Relaxed structures: ZrNBr on MoO3

In the stack, the two sheets are strained by up to about 3% to share a cell.

The stack (Br24Mo20N24O60Zr24), relaxed in r2SCAN+rVV10:
152
Lattice="7.3112 0 0 3.6556 19.1404 0 0 0 29.8891" pbc="T T F"
O 0.912 3.692 6.984
O 4.568 3.692 6.984
O 4.568 7.519 6.982
O 8.224 7.519 6.982
O 4.567 11.347 6.984
O 8.223 11.347 6.984
O 4.568 15.175 6.984
O 8.224 15.175 6.984
O 4.569 19 6.985
O 8.224 19 6.985
Mo 4.569 7.403 8.649
Mo 8.225 7.403 8.649
Mo 0.913 3.574 8.65
Mo 4.569 3.574 8.65
Mo 4.569 11.231 8.651
Mo 8.224 11.231 8.651
Mo 4.569 15.058 8.65
Mo 8.225 15.058 8.65
Mo 4.569 18.886 8.651
Mo 8.225 18.886 8.651
O 0.914 1.829 8.911
O 4.569 1.829 8.911
O 4.57 5.658 8.912
O 8.226 5.658 8.912
O 4.569 9.486 8.912
O 8.225 9.486 8.912
O 4.569 13.313 8.912
O 8.224 13.313 8.912
O 4.569 17.141 8.914
O 8.225 17.141 8.914
O 2.742 0.008 9.205
O 6.397 0.008 9.205
O 2.742 3.836 9.204
O 6.397 3.836 9.204
O 2.742 7.665 9.203
O 6.398 7.665 9.203
O 2.741 11.493 9.205
O 6.397 11.493 9.205
O 6.397 15.32 9.204
O 10.053 15.32 9.204
O 0.913 3.821 11.078
O 4.569 3.821 11.078
O 4.571 7.649 11.073
O 8.226 7.649 11.073
O 4.569 11.477 11.08
O 8.225 11.477 11.08
O 4.57 15.305 11.081
O 8.225 15.305 11.081
O 4.57 19.134 11.079
O 8.226 19.134 11.079
O 2.741 1.998 11.374
O 6.397 1.998 11.374
O 2.742 5.826 11.374
O 6.398 5.826 11.374
O 2.741 9.656 11.368
O 6.397 9.656 11.368
O 2.742 13.483 11.373
O 6.397 13.483 11.373
O 6.398 17.311 11.37
O 10.053 17.311 11.37
Mo 2.743 0.251 11.63
Mo 6.399 0.251 11.63
Mo 2.74 4.079 11.631
Mo 6.396 4.079 11.631
Mo 2.744 7.91 11.622
Mo 6.4 7.91 11.622
Mo 2.741 11.737 11.633
Mo 6.396 11.737 11.633
Mo 6.398 15.565 11.633
Mo 10.053 15.565 11.633
O 2.749 0.128 13.298
O 6.404 0.128 13.298
O 2.731 3.96 13.299
O 6.387 3.96 13.299
O 2.755 7.793 13.289
O 6.411 7.793 13.289
O 2.734 11.623 13.302
O 6.39 11.623 13.302
O 6.399 15.454 13.302
O 10.054 15.454 13.302
Br 3.973 4.43 16.35
Br 7.628 4.43 16.35
Br 3.972 10.801 16.346
Br 7.627 10.801 16.346
Br 5.791 13.99 16.344
Br 9.447 13.99 16.344
Br 3.967 17.187 16.338
Br 7.623 17.187 16.338
Br 2.134 1.242 16.35
Br 5.79 1.242 16.35
Br 2.13 7.614 16.366
Br 5.786 7.614 16.366
Zr 3.966 2.299 18.316
Zr 7.622 2.299 18.316
Zr 2.137 5.488 18.319
Zr 5.792 5.488 18.319
Zr 3.967 8.678 18.32
Zr 7.623 8.678 18.32
Zr 5.793 11.868 18.314
Zr 9.449 11.868 18.314
Zr 3.965 15.058 18.313
Zr 7.621 15.058 18.313
Zr 5.795 18.249 18.314
Zr 9.45 18.249 18.314
N 0.31 0.174 18.748
N 3.966 0.174 18.748
N 3.965 12.935 18.749
N 7.62 12.935 18.749
N 5.794 16.125 18.747
N 9.449 16.125 18.747
N 2.139 3.365 18.751
N 5.794 3.365 18.751
N 3.964 6.554 18.754
N 7.62 6.554 18.754
N 2.14 9.747 18.751
N 5.795 9.747 18.751
N 3.966 2.292 20.472
N 7.622 2.292 20.472
N 2.136 5.482 20.473
N 5.792 5.482 20.473
N 3.966 8.674 20.473
N 7.622 8.674 20.473
N 5.793 11.864 20.472
N 9.449 11.864 20.472
N 3.965 15.053 20.469
N 7.621 15.053 20.469
N 5.793 18.243 20.47
N 9.449 18.243 20.47
Zr 0.31 0.17 20.901
Zr 3.966 0.17 20.901
Zr 2.139 3.359 20.904
Zr 5.794 3.359 20.904
Zr 3.964 6.55 20.904
Zr 7.619 6.55 20.904
Zr 2.138 9.741 20.903
Zr 5.794 9.741 20.903
Zr 3.966 12.93 20.903
Zr 7.622 12.93 20.903
Zr 5.792 16.12 20.901
Zr 9.448 16.12 20.901
Br 2.139 1.23 22.874
Br 5.795 1.23 22.874
Br 3.966 4.421 22.874
Br 7.621 4.421 22.874
Br 2.138 7.612 22.874
Br 5.793 7.612 22.874
Br 3.967 10.802 22.874
Br 7.622 10.802 22.874
Br 5.794 13.992 22.873
Br 9.449 13.992 22.873
Br 3.965 17.182 22.873
Br 7.621 17.182 22.873
